Relaxed point defects in Gd2Pd2O7 (Fd-3m)

Each is one defect in a periodic cell, named by the atoms that it adds and removes. Nearby atoms may have rearranged, and its site needn't be the most stable one. Unless it was free, the lattice is the bulk crystal's, which may come from another functional.

One O vacancy (Gd16O55Pd16), relaxed in HSE06:
87
Lattice="0 10.1894 0 10.1894 0 0 10.1894 10.1894 -10.1894" pbc="T T T"
Gd 15.291 10.192 -10.184
Gd 17.828 12.754 -10.182
Gd 10.172 15.291 -10.167
Pd 17.849 17.83 -10.166
O 13.986 14.021 -9.334
O 19.107 19.139 -9.342
O 16.508 14.373 -8.965
O 11.497 9.356 -8.95
O 9.338 11.46 -8.928
O 13.616 11.465 -8.921
O 16.568 11.457 -8.905
O 11.463 13.597 -8.916
O 14.45 16.545 -8.895
O 11.48 16.572 -8.933
O 16.577 18.693 -8.897
O 18.76 16.612 -8.821
O 14.023 8.897 -8.5
O 8.926 14.006 -8.505
Gd 10.287 7.794 -7.74
Pd 10.198 12.731 -7.652
Pd 15.308 7.641 -7.625
Gd 7.648 10.194 -7.637
Pd 12.762 10.202 -7.647
Gd 15.291 12.753 -7.646
Pd 7.668 15.288 -7.617
Gd 12.713 15.291 -7.624
O 11.475 11.461 -6.791
O 16.653 16.612 -6.714
O 14.01 6.779 -6.369
O 8.916 8.847 -6.369
O 11.889 8.95 -6.371
O 16.132 8.95 -6.367
O 14.01 11.058 -6.369
O 8.916 11.865 -6.369
O 6.781 14.006 -6.358
O 11.051 14.006 -6.379
O 14.01 14.019 -6.369
O 11.368 6.422 -6.023
O 6.356 11.461 -5.946
Pd 12.713 7.641 -5.113
Gd 10.184 10.194 -5.101
Pd 15.259 10.202 -5.09
Pd 7.633 12.731 -5.086
Gd 12.73 12.753 -5.091
Gd 5.119 15.291 -5.114
Pd 10.164 15.288 -5.12
Gd 7.544 7.795 -4.997
O 13.998 8.897 -4.238
O 8.905 14.006 -4.233
O 9.261 6.423 -3.917
O 11.513 4.183 -3.772
O 6.352 6.382 -3.805
O 13.571 6.356 -3.842
O 11.444 8.504 -3.84
O 6.334 9.356 -3.787
O 4.215 11.465 -3.816
O 8.493 11.46 -3.809
O 11.453 11.457 -3.832
O 6.368 13.597 -3.821
O 3.845 3.832 -3.403
O 8.914 8.95 -3.396
Gd 10.193 2.563 -2.555
Gd 7.661 5.101 -2.571
Pd 10.172 7.641 -2.572
Gd 12.73 10.192 -2.554
Pd 5.094 2.551 -2.547
Pd 2.553 5.086 -2.542
Gd 5.065 7.611 -2.517
Pd 7.638 10.202 -2.523
O 11.442 6.356 -1.713
O 6.364 11.465 -1.668
O 3.821 1.696 -1.274
O 5.95 3.832 -1.298
O 8.916 3.83 -1.274
O 3.821 5.985 -1.274
O 8.916 6.779 -1.274
O 3.821 8.933 -1.274
O 6.785 8.897 -1.262
O 11.047 8.897 -1.286
O 8.916 11.058 -1.274
O 1.692 3.832 -1.25
O 1.279 1.275 -0.88
O 6.389 6.355 -0.835
Pd 2.548 2.551 -0.001
Pd 5.089 5.086 -0.005
Gd 2.577 7.612 -0.03
Pd 10.194 10.202 -0.025
